Relaxed surfaces of S2HfNa (P63/mmc)

Miller indices refer to the conventional cell with roughly a = 3.6 Å, c = 13.8 Å. A slab's termination, or an adsorbate's site, needn't be the most stable one. Unless it was free, the lattice is the bulk crystal's, which may come from another functional.

A (0001) slab (4 Hf, 4 Na and 8 S atoms), relaxed in r2SCAN:
16
Lattice="3.6293 0 0 0 6.2861 0 0 0 28.7086" pbc="T T F"
Na 1.815 5.243 7.744
S 1.815 1.057 9.435
S 0 4.178 9.42
Hf 0 0.012 10.922
Hf 1.815 3.134 10.912
S 0 2.096 12.442
S 1.815 5.236 12.432
Na 1.815 1.046 14.351
Na 0 4.189 14.358
S 0 2.093 16.277
S 1.815 5.239 16.267
Hf 1.815 3.155 17.787
Hf 0 6.277 17.797
S 1.815 1.035 19.289
S 0 4.2 19.274
Na 0 2.1 20.964

A (0001) slab (2 Hf, 2 Na and 4 S atoms), relaxed in r2SCAN with the first 3 atoms held:
8
Lattice="3.6293 0 0 -1.8146 3.143 0 0 0 26.7909" pbc="T T F"
Na 0 2.095 12.437
S 1.815 1.048 14.354
Hf 0 0 15.864
S 0 2.095 7.553
Hf 0 0 8.964
S 1.815 1.048 10.518
S 0 2.095 17.378
Na 1.815 1.048 19.268

A (10-12) slab (8 Hf, 8 Na and 16 S atoms), relaxed in r2SCAN:
32
Lattice="3.6293 0 0 0 15.0811 0 0 0 26.7339" pbc="T T F"
S 0 3.947 7.536
Na 0 1.215 8.38
S 1.815 14.114 8.683
Hf 1.815 4.449 9.16
S 1.815 10.715 9.355
Na 0 8.657 9.519
Hf 0 12.505 9.472
S 0 5.791 10.421
S 1.815 2.464 10.491
Na 1.815 15.026 11.497
S 0 12.921 11.833
Hf 0 3.505 12.077
Hf 1.815 11.063 12.087
Na 1.815 7.091 12.21
S 0 9.265 12.186
S 0 1.264 13.267
S 1.815 4.647 13.467
S 1.815 11.726 14.548
Na 0 13.9 14.523
Hf 0 9.928 14.647
Hf 1.815 2.405 14.657
S 1.815 8.07 14.901
Na 0 5.966 15.237
S 0 3.446 16.243
S 1.815 0.12 16.313
Na 1.815 12.335 17.215
Hf 1.815 8.487 17.262
S 0 10.276 17.379
Hf 0 1.462 17.574
S 0 6.878 18.051
Na 1.815 4.696 18.354
S 1.815 1.964 19.198

A (10-10) slab (8 Hf, 8 Na and 16 S atoms), relaxed in r2SCAN with the first 16 atoms held:
32
Lattice="3.6293 0 0 0 13.7086 0 0 0 28.6198" pbc="T T F"
S 1.815 1.509 11.691
S 1.815 5.345 11.691
Na 1.815 10.281 11.691
Hf 0 0 12.738
Hf 0 6.854 12.738
Na 1.815 3.427 13.786
S 1.815 8.364 13.786
S 1.815 12.199 13.786
S 0 1.509 14.834
S 0 5.345 14.834
Na 0 10.281 14.834
Hf 1.815 0 15.881
Hf 1.815 6.854 15.881
Na 0 3.427 16.929
S 0 8.364 16.929
S 0 12.199 16.929
Na 1.815 3.427 7.637
S 0 1.357 8.399
S 0 5.497 8.399
Hf 1.815 0.14 9.751
Hf 1.815 6.714 9.751
Na 0 3.427 10.517
S 0 8.325 10.495
S 0 12.237 10.495
S 1.815 1.471 18.125
S 1.815 5.383 18.125
Na 1.815 10.281 18.103
Hf 0 6.994 18.868
Hf 0 13.568 18.868
S 1.815 8.211 20.221
S 1.815 12.352 20.221
Na 0 10.281 20.983

A (10-11) slab (8 Hf, 8 Na and 16 S atoms), relaxed in r2SCAN with the first 13 atoms held:
32
Lattice="3.6293 0 0 1.8146 14.0642 0 0 0 28.3574" pbc="T T F"
Hf 3.629 5.276 11.922
Na 1.815 1.702 12.177
S 1.815 13.662 12.77
S 1.815 6.513 13.281
Hf 3.629 11.957 13.454
S 3.629 3.337 13.627
S 1.815 10.252 14.138
Na 3.629 8.148 14.73
Hf 1.815 4.574 14.986
Na 3.629 0.999 15.241
S 3.629 12.96 15.834
S 3.629 5.811 16.344
Hf 1.815 11.255 16.517
S 3.629 4.806 7.462
Na 3.629 2.278 8.785
Hf 1.815 5.617 8.947
S 1.815 0.144 9.489
S 3.629 7.097 10.03
S 1.815 3.893 10.616
Hf 1.815 12.777 10.553
S 3.629 11.035 10.94
Na 1.815 8.856 11.399
S 1.815 2.564 16.879
S 3.629 9.462 17.027
Hf 3.629 4.037 17.926
Na 1.815 7.393 17.866
Na 1.815 0.033 18.322
S 1.815 12.154 19.054
Hf 3.629 10.366 19.248
S 1.815 4.859 19.534
S 1.815 8.9 20.326
Na 3.629 6.747 20.672
